Relaxed structures: Pd(111) on Sc2O3(110) (bixbyite structure)

The metal film is strained to fit the substrate, and the learned potential PET-MAD placed it. DFT then relaxed the substrate's upper half and the film's two nearest planes, with the rest of the film rigid.

The substrate's slab alone (96 O and 64 Sc atoms), relaxed in r2SCAN+rVV10:
160
Lattice="5.6656 8.0123 0 -11.3311 8.0123 0 0 0 32.2962" pbc="T T F"
O -3.72 6.732 5.508
O -5.975 9.213 5.5
O 2.523 9.213 5.5
O -6.553 14.744 5.508
Sc 1.056 5.086 5.617
O -8.065 7.026 5.58
O 0.433 7.026 5.58
Sc -1.777 13.098 5.617
O 2.112 3.327 5.669
O -0.721 11.339 5.669
O -0.839 4.728 5.83
Sc -1.653 6.725 5.796
Sc -7.3 10.675 5.794
Sc 1.199 10.674 5.794
O -3.671 12.741 5.83
Sc -4.486 14.737 5.796
O -10.475 8.684 5.874
O -1.977 8.684 5.874
Sc -4.054 8.734 5.96
Sc 4.444 8.734 5.96
O -3.653 3.979 7
Sc -6.903 7.855 7.01
Sc 1.595 7.855 7.01
O -6.486 11.991 7
Sc 1.361 2.012 7.245
O -6.36 5.746 7.156
O 2.139 5.746 7.156
Sc -1.472 10.024 7.245
O -0.69 2.316 7.304
Sc -4.261 5.977 7.326
O -3.523 10.328 7.304
Sc -7.094 13.989 7.326
O -7.857 9.677 7.42
O 0.641 9.677 7.42
Sc -1.625 4.112 7.621
Sc -4.458 12.124 7.621
O -2.196 6.198 7.683
O -4.843 7.965 7.674
O 3.655 7.965 7.674
O -5.028 14.211 7.683
O -7.677 7.304 8.915
O 0.821 7.304 8.915
O -10.514 8.743 8.933
O -2.015 8.743 8.933
Sc -7.31 11.159 8.887
Sc 1.189 11.159 8.887
O 1.894 3.238 8.996
O -0.939 11.25 8.996
Sc -1.202 1.279 9.107
Sc -6.884 5.287 9.134
Sc 1.614 5.287 9.134
Sc -4.035 9.291 9.107
O -0.41 4.862 9.195
O -3.243 12.874 9.195
O -2.437 3.002 9.269
O -4.722 5.174 9.267
O -5.269 11.015 9.269
O -7.555 13.187 9.267
Sc -9.705 6.878 9.362
Sc -1.206 6.878 9.362
O -4.995 8.108 10.507
O 3.503 8.108 10.507
Sc -9.721 9.876 10.559
Sc -1.223 9.876 10.559
O -7.57 10.054 10.587
O 0.928 10.054 10.587
Sc -1.422 4.009 10.836
O -2.42 5.863 10.77
Sc -7.082 8.01 10.808
Sc 1.416 8.01 10.808
Sc -4.255 12.021 10.836
O -5.253 13.876 10.77
O -0.412 2.149 10.91
O -3.245 10.161 10.91
O -6.601 5.97 11.083
O 1.897 5.97 11.083
Sc -4.452 6.153 11.085
Sc 4.046 6.153 11.085
O -9.168 7.912 11.157
O -0.669 7.912 11.157
Sc -1.623 1.147 12.319
Sc -4.455 9.16 12.319
O 1.894 2.821 12.402
O -0.41 4.99 12.41
O -0.939 10.833 12.402
O -3.242 13.002 12.41
O -2.429 3.139 12.473
O -5.262 11.152 12.473
Sc -1.621 6.715 12.57
Sc -7.292 10.733 12.59
Sc 1.206 10.733 12.59
Sc -4.453 14.727 12.57
O -4.739 4.774 12.662
O -3.655 7.283 12.732
O 4.844 7.283 12.732
O -6.488 8.734 12.72
O 2.011 8.734 12.72
O -7.571 12.787 12.662
Sc -6.884 4.873 12.848
Sc 1.614 4.873 12.848
O -0.678 1.776 14.045
O -9.3 7.996 13.977
O -0.802 7.995 13.977
O -3.51 9.788 14.045
Sc -1.214 3.85 14.051
Sc -4.047 11.862 14.051
Sc 1.414 2.002 14.259
Sc -4.259 6.008 14.293
Sc 4.239 6.008 14.293
O -6.333 6.34 14.259
O 2.166 6.34 14.259
Sc -1.419 10.014 14.259
O -2.172 5.66 14.366
O -5.005 13.672 14.366
Sc -7.302 8.164 14.513
Sc 1.196 8.164 14.513
O -7.841 10.243 14.574
O 0.657 10.243 14.574
O 0.822 4.009 14.651
O -2.011 12.021 14.651
Sc -1.652 7.105 15.805
Sc -4.485 15.118 15.805
O -2.044 3.248 15.867
O -4.857 4.715 15.919
O -3.761 7.242 15.9
O 4.737 7.241 15.9
O -4.877 11.261 15.867
O -7.69 12.728 15.919
Sc -1.217 1.267 16.063
Sc -6.862 5.294 16.142
Sc 1.636 5.294 16.142
O -10.402 9.21 16.133
O -1.903 9.21 16.133
Sc -4.05 9.279 16.063
O -8.081 7.011 16.218
O 0.417 7.011 16.218
O -6.116 8.893 16.156
O 2.382 8.893 16.156
Sc -6.947 10.852 16.459
Sc 1.552 10.852 16.459
O 0.706 4.085 17.477
Sc -4.012 5.781 17.463
O -1.918 5.99 17.459
O -2.127 12.097 17.477
Sc -6.845 13.793 17.463
O -4.751 14.003 17.459
Sc -1.465 3.984 17.646
Sc -7.094 7.987 17.61
Sc 1.405 7.986 17.61
Sc -4.298 11.996 17.646
Sc 1.151 2.216 17.805
O -5.894 6.429 17.837
O 2.604 6.429 17.837
O -8.177 9.72 17.816
O 0.322 9.72 17.816
Sc -1.681 10.229 17.805
O -0.845 1.958 17.983
O -3.678 9.97 17.983
O -3.442 3.921 18.063
O -6.275 11.934 18.063

The strained film alone (80 Pd atoms), relaxed in r2SCAN+rVV10:
80
Lattice="5.6656 8.0123 0 -11.3311 8.0123 0 0 0 32.2962" pbc="T T F"
Pd -0.525 0.47 20.214
Pd -2.791 2.072 20.214
Pd -0.242 3.274 20.214
Pd -5.058 3.675 20.214
Pd 2.308 4.476 20.214
Pd -2.508 4.877 20.214
Pd -7.324 5.277 20.214
Pd 0.041 6.078 20.214
Pd -4.774 6.479 20.214
Pd -9.59 6.88 20.214
Pd 2.591 7.28 20.214
Pd -2.225 7.681 20.214
Pd -7.04 8.081 20.214
Pd 0.325 8.883 20.214
Pd -4.491 9.283 20.214
Pd -9.307 9.684 20.214
Pd -1.941 10.485 20.214
Pd -6.757 10.886 20.214
Pd -4.208 12.088 20.214
Pd -6.474 13.69 20.214
Pd -1.152 1.987 22.424
Pd 1.398 3.189 22.424
Pd -3.418 3.59 22.424
Pd -0.868 4.792 22.424
Pd -5.684 5.192 22.424
Pd 1.681 5.994 22.424
Pd -3.134 6.394 22.424
Pd -7.95 6.795 22.424
Pd 4.231 7.195 22.424
Pd -0.585 7.596 22.424
Pd -5.401 7.997 22.424
Pd -10.216 8.397 22.424
Pd 1.965 8.798 22.424
Pd -2.851 9.199 22.424
Pd -7.667 9.599 22.424
Pd -0.302 10.4 22.424
Pd -5.117 10.801 22.424
Pd -2.568 12.003 22.424
Pd -7.384 12.403 22.424
Pd -4.834 13.605 22.424
Pd 0.479 1.891 24.601
Pd -1.787 3.493 24.601
Pd 0.763 4.695 24.601
Pd -4.053 5.096 24.601
Pd 3.312 5.897 24.601
Pd -1.504 6.298 24.601
Pd -6.319 6.698 24.601
Pd 1.046 7.499 24.601
Pd -3.77 7.9 24.601
Pd -8.585 8.301 24.601
Pd 3.596 8.701 24.601
Pd -1.22 9.102 24.601
Pd -6.036 9.503 24.601
Pd 1.329 10.304 24.601
Pd -3.487 10.704 24.601
Pd -8.302 11.105 24.601
Pd -0.937 11.906 24.601
Pd -5.753 12.307 24.601
Pd -3.203 13.509 24.601
Pd -5.469 15.111 24.601
Pd -0.465 0.555 26.848
Pd -2.731 2.158 26.848
Pd -0.182 3.36 26.848
Pd -4.997 3.76 26.848
Pd 2.368 4.562 26.848
Pd -2.448 4.962 26.848
Pd -7.264 5.363 26.848
Pd 0.102 6.164 26.848
Pd -4.714 6.565 26.848
Pd -9.53 6.965 26.848
Pd 2.651 7.366 26.848
Pd -2.165 7.767 26.848
Pd -6.98 8.167 26.848
Pd 0.385 8.968 26.848
Pd -4.431 9.369 26.848
Pd -9.246 9.77 26.848
Pd -1.881 10.571 26.848
Pd -6.697 10.971 26.848
Pd -4.147 12.173 26.848
Pd -6.414 13.776 26.848
